Relaxed crystal structures

Al4C2SeS (R3m), relaxed in r2SCAN:
{"group": "R3m", "cell": {"a": 3.536, "c": 36.546}, "sites": [["S", "3a", 0, 0, 0], ["Al", "3a", 0, 0, 0.3624], ["C", "3a", 0, 0, 0.4149], ["Al", "3a", 0, 0, 0.0906], ["Al", "3a", 0, 0, 0.4723], ["C", "3a", 0, 0, 0.1479], ["Al", "3a", 0, 0, 0.2005], ["Se", "3a", 0, 0, 0.5677]]}

Al4C2SeS (Pc), relaxed in r2SCAN:
{"group": "Pn", "cell": {"a": 5.804, "b": 6.079, "c": 7.191, "beta": 90}, "sites": [["C", "2a", 0, 0.8233, 0.125], ["C", "2a", -0.0001, 0.3182, 0.3726], ["S", "2a", 0.9999, 0.8331, 0.6227], ["Se", "2a", 1.0005, 0.3329, 0.8741], ["Al", "2a", 0.3326, 0.8098, 0.081], ["Al", "2a", 0.3324, 0.2928, 0.411], ["Al", "2a", 0.4115, 0.8718, 0.6664], ["Al", "2a", 0.429, 0.371, 0.8351]]}
